Relaxed surfaces of CsZr4Hf8N16 (R-3m)

Miller indices refer to the conventional cell with roughly a = 6.5 Å, c = 38.1 Å. A slab's termination, or an adsorbate's site, needn't be the most stable one. Unless it was free, the lattice is the bulk crystal's, which may come from another functional.

A (0001) slab (2 Cs, 16 Hf, 32 N and 8 Zr atoms), relaxed in PBEsol:
58
Lattice="6.4944 0 0 0 11.2486 0 0 0 29.0918" pbc="T T F"
Cs 0 11.229 8.505
N 0 1.831 10.923
N 1.62 4.68 10.945
N 4.874 4.68 10.945
N 1.602 10.324 10.933
N 4.893 10.324 10.933
N 3.247 1.852 10.955
N 0 7.517 10.96
N 3.247 7.516 10.953
Hf 0 3.735 11.71
Hf 3.247 3.744 11.717
Hf 1.624 6.56 11.721
Hf 4.87 6.56 11.721
Hf 3.247 9.383 11.734
Hf 1.632 0.939 11.788
Hf 4.863 0.939 11.788
Hf 0 9.365 11.796
N 1.621 2.799 13.308
N 4.874 2.799 13.308
N 0 5.625 13.306
N 3.247 5.627 13.306
N 1.625 8.45 13.321
N 4.869 8.45 13.321
N 0 11.244 13.34
N 3.247 11.241 13.323
Zr 0 1.875 14.546
Zr 3.247 1.875 14.546
Zr 1.624 4.688 14.517
Zr 4.87 4.688 14.517
Zr 0 7.499 14.546
Zr 3.247 7.499 14.546
Zr 1.624 10.31 14.575
Zr 4.87 10.31 14.575
N 1.621 0.95 15.783
N 4.874 0.95 15.783
N 0 3.754 15.752
N 3.247 3.757 15.769
N 1.625 6.548 15.771
N 4.869 6.548 15.771
N 0 9.373 15.786
N 3.247 9.371 15.785
Hf 1.632 2.811 17.304
Hf 4.863 2.811 17.304
Hf 0 5.633 17.296
Hf 0 0.015 17.382
Hf 3.247 0.005 17.375
Hf 3.247 5.615 17.358
Hf 1.624 8.438 17.371
Hf 4.87 8.438 17.371
N 3.247 1.897 18.137
N 0 7.481 18.132
N 3.247 7.482 18.138
N 1.62 10.318 18.147
N 4.874 10.318 18.147
N 0 1.919 18.168
N 1.602 4.674 18.158
N 4.893 4.674 18.158
Cs 0 3.769 20.586

A (10-14) slab (3 Cs, 24 Hf, 48 N and 12 Zr atoms), relaxed in PBEsol:
87
Lattice="6.4944 0 0 0 14.7589 0 0 0 30.9125" pbc="T T F"
Zr 1.664 13.508 8.377
N 0.173 0.176 8.512
N 3.149 0.181 8.511
Hf 4.903 1.734 8.665
Hf 1.657 1.859 8.691
N 3.331 3.03 8.8
N 6.479 3.029 8.799
N 1.663 11.518 8.987
N 4.902 10.435 9.839
Hf 3.371 11.561 10.29
Hf 6.432 11.577 10.268
N 4.9 13.199 10.571
N 1.661 13.443 10.605
Zr 3.332 14.71 10.667
Zr 6.482 14.71 10.666
N 1.656 1.645 10.806
N 4.906 1.607 10.798
Hf 0.025 3.446 10.819
Hf 3.286 3.45 10.82
N 1.654 4.605 11.218
N 4.904 4.615 11.243
Cs 5.106 7.797 11.233
N 0.064 11.583 12.324
N 3.258 11.572 12.362
Hf 4.914 12.699 12.825
Hf 1.655 12.786 12.783
N 0.039 14.656 12.913
N 3.272 14.667 12.905
Zr 4.905 1.432 13.032
Zr 1.656 1.452 13.034
N 0.037 2.973 13.218
N 3.276 2.973 13.218
Hf 1.655 4.842 13.245
Hf 4.902 4.79 13.291
N 0.02 5.984 13.654
N 3.292 5.979 13.658
N 1.668 13.037 14.834
N 4.89 13.021 14.856
Hf 0.03 14.195 15.221
Hf 3.282 14.233 15.21
N 1.656 1.324 15.266
N 4.904 1.319 15.279
Zr 0.033 2.858 15.456
Zr 3.278 2.858 15.456
Cs 3.085 10.237 15.456
N 1.656 4.391 15.646
N 4.904 4.396 15.633
Hf 3.282 6.241 15.703
Hf 0.03 6.28 15.691
N 1.668 7.438 16.078
N 4.89 7.453 16.057
N 0.02 14.49 17.259
N 3.292 14.495 17.254
Hf 4.902 0.926 17.622
Hf 1.655 0.873 17.667
N 0.037 2.743 17.694
N 3.276 2.742 17.695
Zr 1.656 4.263 17.879
Zr 4.905 4.283 17.88
N 0.039 5.818 17.999
N 3.272 5.807 18.007
Hf 1.655 7.688 18.129
Hf 4.914 7.776 18.088
N 0.064 8.891 18.589
N 3.258 8.902 18.551
N 1.654 1.11 19.694
N 4.904 1.1 19.669
Cs 5.106 12.677 19.679
Hf 0.025 2.27 20.093
Hf 3.286 2.265 20.093
N 1.656 4.07 20.106
N 4.906 4.108 20.115
Zr 3.332 5.764 20.246
Zr 6.482 5.764 20.247
N 1.661 7.032 20.308
N 4.9 7.275 20.342
Hf 3.371 8.913 20.623
Hf 6.432 8.897 20.645
N 4.902 10.039 21.073
N 1.663 8.956 21.926
N 3.331 2.685 22.112
N 6.479 2.686 22.114
Hf 1.657 3.857 22.222
Hf 4.903 3.981 22.247
N 0.173 5.539 22.4
N 3.149 5.534 22.402
Zr 1.664 6.966 22.535

A (10-11) slab (2 Cs, 16 Hf, 32 N and 8 Zr atoms), relaxed in PBEsol with the first 22 atoms held:
58
Lattice="6.4944 0 0 -3.2472 12.8493 0 0 0 27.5082" pbc="T T F"
N 0 1.756 11.721
N 3.247 1.766 11.716
Hf 0 10.639 12.31
Hf 3.247 10.594 12.313
Hf 1.627 3.442 12.422
Hf 4.868 3.442 12.422
N -1.627 12.313 13.005
N 1.627 12.313 13.005
N 0 4.391 13.214
N 3.247 4.364 13.232
Zr 0 0.821 13.754
Zr 3.247 0.821 13.754
N 0 10.127 14.277
N 3.247 10.099 14.294
N 1.62 2.177 14.503
N 4.874 2.177 14.503
Hf -1.62 11.048 15.086
Hf 1.62 11.048 15.086
Hf 0 3.897 15.195
Hf 3.247 3.852 15.198
N 0 12.724 15.792
N 3.247 12.734 15.787
N 0 10.841 8.233
Zr 3.247 0.036 8.379
N 3.247 9.512 8.663
N 1.756 1.33 9.061
N 4.738 1.33 9.061
Hf -1.721 10.379 9.486
Hf 1.721 10.379 9.486
Hf 0 2.682 9.783
Hf 3.247 2.803 9.854
N 3.247 11.801 10.317
N 1.566 3.87 10.394
N 4.928 3.87 10.394
N 0 12.009 10.425
Zr 1.586 0.297 10.968
Zr 4.908 0.297 10.968
Cs 0 6.796 11.21
N -1.597 9.689 11.437
N 1.597 9.689 11.437
N 1.619 4.811 16.06
N 4.875 4.811 16.06
Zr 1.66 1.346 16.542
Zr 4.834 1.346 16.542
Cs 3.247 7.581 16.552
N 0 2.503 17.07
N -1.585 10.631 17.123
N 1.585 10.631 17.123
N 3.247 2.696 17.209
Hf 3.247 11.715 17.659
Hf 0 11.797 17.723
Hf 1.718 4.134 18.006
Hf 4.776 4.134 18.006
N 1.49 0.331 18.454
N 5.004 0.331 18.454
N 3.247 5.091 18.744
Zr 0 1.629 19.123
N 0 3.68 19.263

A (10-11) slab (4 Cs, 32 Hf, 64 N and 16 Zr atoms), relaxed in PBEsol with the first 46 atoms held:
116
Lattice="6.4944 0 0 0 25.6986 0 0 0 27.5082" pbc="T T F"
N 1.627 1.357 11.721
N 4.868 1.357 11.721
N 1.62 14.206 11.721
N 4.874 14.206 11.721
Hf 1.627 10.228 12.304
Hf 4.868 10.228 12.304
Hf 1.62 23.077 12.304
Hf 4.874 23.077 12.304
Hf 0 3.031 12.416
Hf 3.247 3.076 12.413
Hf 0 15.926 12.413
Hf 3.247 15.88 12.416
N 0 11.914 13.005
N 3.247 11.904 13.01
N 0 24.753 13.01
N 3.247 24.763 13.005
N 1.612 3.984 13.234
N 4.882 3.984 13.234
N 1.635 16.833 13.234
N 4.859 16.833 13.234
Zr 1.624 0.41 13.754
Zr 4.871 0.41 13.754
Cs 0 6.835 13.754
Zr 1.624 13.26 13.754
Zr 4.871 13.26 13.754
Cs 3.247 19.684 13.754
N 1.612 9.686 14.275
N 4.882 9.686 14.275
N 1.635 22.535 14.275
N 4.859 22.535 14.275
N 0 1.756 14.503
N 3.247 1.766 14.498
N 0 14.615 14.498
N 3.247 14.606 14.503
Hf 0 10.639 15.092
Hf 3.247 10.594 15.095
Hf 0 23.443 15.095
Hf 3.247 23.488 15.092
Hf 1.627 3.442 15.204
Hf 4.868 3.442 15.204
Hf 1.62 16.292 15.204
Hf 4.874 16.292 15.204
N 1.627 12.313 15.787
N 4.868 12.313 15.787
N 1.62 25.163 15.787
N 4.874 25.163 15.787
N 4.871 10.425 8.235
N 1.635 23.244 8.254
Zr 4.873 12.457 8.378
Zr 1.632 25.308 8.385
N 1.612 9.116 8.65
N 4.876 21.851 8.755
N 0.14 0.893 9.047
N 3.116 0.9 9.048
N 3.376 13.76 9.061
N 6.366 13.765 9.059
Hf 0.083 9.932 9.5
Hf 3.148 9.942 9.485
Hf 3.342 22.798 9.513
Hf 6.4 22.831 9.498
Hf 4.869 2.286 9.775
Hf 1.625 2.384 9.84
Hf 1.625 15.13 9.788
Hf 4.871 15.21 9.854
N 1.617 11.394 10.308
N 4.866 24.239 10.311
N 3.296 3.428 10.388
N 6.447 3.42 10.394
N 4.873 11.595 10.427
N 0.039 16.323 10.376
N 3.211 16.312 10.382
Cs 5.156 19.291 10.363
N 1.626 24.436 10.438
Zr 0.042 12.733 10.963
Zr 3.205 12.725 10.961
Zr 3.282 25.606 10.97
Zr 6.461 25.604 10.967
N 3.259 9.316 11.448
N 0.013 22.123 11.432
N 6.482 9.286 11.474
N 3.239 22.098 11.462
N 6.486 4.421 16.046
N 3.235 17.233 16.034
N 3.26 4.396 16.076
N 0.011 17.203 16.06
Zr 0.035 0.913 16.538
Zr 3.214 0.915 16.541
Zr 3.289 13.786 16.545
Zr 6.452 13.794 16.547
N 4.873 2.083 17.07
Cs 1.909 7.228 17.145
N 3.286 10.196 17.132
N 6.458 10.207 17.126
N 1.626 14.925 17.081
N 0.049 23.091 17.121
N 3.2 23.099 17.114
N 1.619 2.28 17.197
N 4.864 15.125 17.201
Hf 1.624 11.309 17.654
Hf 4.872 11.389 17.721
Hf 4.872 24.135 17.669
Hf 1.622 24.233 17.733
Hf 0.095 3.721 17.995
Hf 3.153 3.688 18.01
Hf 3.33 16.588 18.008
Hf 6.396 16.577 18.023
N 0.128 12.759 18.447
N 3.119 12.754 18.449
N 3.387 25.626 18.461
N 6.363 25.619 18.46
N 1.629 4.668 18.753
N 4.86 17.404 18.859
Zr 4.879 1.211 19.123
Zr 1.626 14.063 19.13
N 4.882 3.275 19.255
N 1.623 16.094 19.273

A (21-34) slab (5 Cs, 40 Hf, 80 N and 20 Zr atoms), relaxed in PBEsol with the first 58 atoms held:
145
Lattice="13.2532 0 0 3.1824 16.8852 0 0 0 26.2318" pbc="T T F"
N 8.195 2.194 11.295
N 9.818 10.639 11.298
Hf 8.723 0.228 11.475
N 11.55 6.566 11.476
Hf 10.314 8.676 11.471
N 13.131 15.008 11.476
Hf 1.348 0.367 11.642
N 13.365 2.477 11.636
Zr 12.458 4.521 11.556
Hf 2.939 8.814 11.638
N 14.967 10.92 11.636
Zr 14.049 12.964 11.556
N 3.468 6.849 11.817
N 5.026 15.289 11.814
N 8.996 5.187 12.34
N 10.587 13.612 12.354
N 10.745 1.101 12.515
Hf 9.475 3.21 12.519
N 12.337 9.538 12.519
Hf 11.109 11.642 12.506
Cs 6.627 7.494 12.594
Zr 13.253 7.494 12.594
Zr 14.844 15.936 12.594
Hf 2.145 3.345 12.681
N 14.17 5.449 12.668
Hf 3.778 11.777 12.669
N 15.761 13.886 12.672
N 2.666 1.375 12.833
N 4.258 9.8 12.847
N 9.786 8.138 13.37
N 11.409 16.584 13.373
Hf 10.314 6.173 13.549
Hf 11.906 14.62 13.545
Zr 12.458 2.023 13.631
N 11.539 4.067 13.551
Zr 14.049 10.466 13.631
N 13.142 12.51 13.551
Hf 2.939 6.312 13.717
N 1.703 8.422 13.711
Hf 4.53 14.759 13.712
N 3.305 16.865 13.711
N 3.435 4.348 13.889
N 5.059 12.794 13.892
N 8.996 2.671 14.429
N 10.587 11.132 14.414
Hf 9.517 0.702 14.581
N 12.337 7.046 14.59
Hf 11.066 9.155 14.593
N 13.928 15.483 14.594
Hf 2.187 0.837 14.743
N 0.917 2.946 14.747
Zr 13.253 4.996 14.668
N 2.508 11.393 14.742
Cs 8.218 13.438 14.668
Zr 14.844 13.438 14.668
Hf 3.736 9.29 14.756
N 4.258 7.32 14.908
N 5.849 15.745 14.922
N 7.649 1.439 8.099
N 9.232 9.904 8.114
N 11.198 6.307 8.237
N 12.818 14.736 8.206
Hf 9.94 8.087 8.44
Hf 11.542 16.52 8.423
N 12.581 2.121 8.649
Zr 11.455 4.124 8.578
Zr 13.039 12.588 8.566
Hf 0.306 0.209 8.716
N 1.549 6.677 8.705
Hf 1.903 8.645 8.715
N 14.177 10.56 8.651
N 3.129 15.124 8.7
N 9.357 4.38 8.767
N 10.938 12.837 8.768
Hf 8.762 2.482 9.33
Hf 10.387 10.931 9.333
Zr 12.703 6.847 9.429
Zr 14.298 15.295 9.422
N 9.916 0.543 9.508
N 11.506 8.983 9.515
N 13.239 4.754 9.628
N 14.83 13.2 9.632
N 1.855 0.947 9.674
N 3.458 9.394 9.669
Hf 1.098 2.921 9.782
Cs 6.648 10.315 9.796
Hf 2.678 11.368 9.781
N 9.055 7.593 10.176
N 10.675 16.032 10.158
Cs 5.066 1.372 10.403
Hf 9.665 5.632 10.422
Hf 11.229 14.079 10.44
Zr 11.526 1.544 10.503
Zr 13.129 9.983 10.501
Hf 2.081 5.883 10.603
N 12.396 11.995 10.628
Hf 3.667 14.332 10.601
N 10.8 3.547 10.652
N 2.616 3.908 10.716
N 14.255 8.131 10.71
N 4.222 12.343 10.709
N 15.834 16.567 10.711
N 11.479 1.382 15.501
N 9.847 5.568 15.482
N 13.029 9.837 15.511
N 11.425 14.045 15.489
Hf 10.448 3.616 15.593
Hf 11.986 12.074 15.614
N 3.234 14.403 15.597
Zr 15.784 16.413 15.713
N 1.728 5.92 15.84
Zr 14.195 8.03 15.762
Hf 4.389 12.308 15.804
Hf 2.939 3.908 15.874
N 3.423 1.874 16.052
Cs 6.406 2.905 16.113
N 4.916 10.368 16.097
Hf 11.3 6.63 16.422
Hf 12.931 15.05 16.449
N 10.585 8.588 16.536
N 9.046 0.158 16.559
N 12.456 4.792 16.6
N 14.052 13.218 16.571
N 0.956 0.567 16.724
Zr 13.108 2.625 16.745
N 2.464 9.075 16.651
Zr 14.576 11.109 16.813
Hf 3.826 6.826 16.863
Hf 5.276 15.495 16.911
N 4.193 4.879 17.03
Hf 10.613 0.868 17.509
N 11.062 2.83 17.507
Hf 12.094 9.343 17.527
N 12.486 11.303 17.518
N 4.691 13.586 17.461
Zr 14.029 5.454 17.643
N 13.062 7.447 17.577
N 14.725 15.839 17.568
Zr 15.857 13.821 17.669
Hf 2.581 1.456 17.792
N 1.444 3.428 17.797
Hf 4.016 9.84 17.824
N 2.785 11.684 18.041
N 6.325 16.519 18.203
N 4.507 8.017 18.294
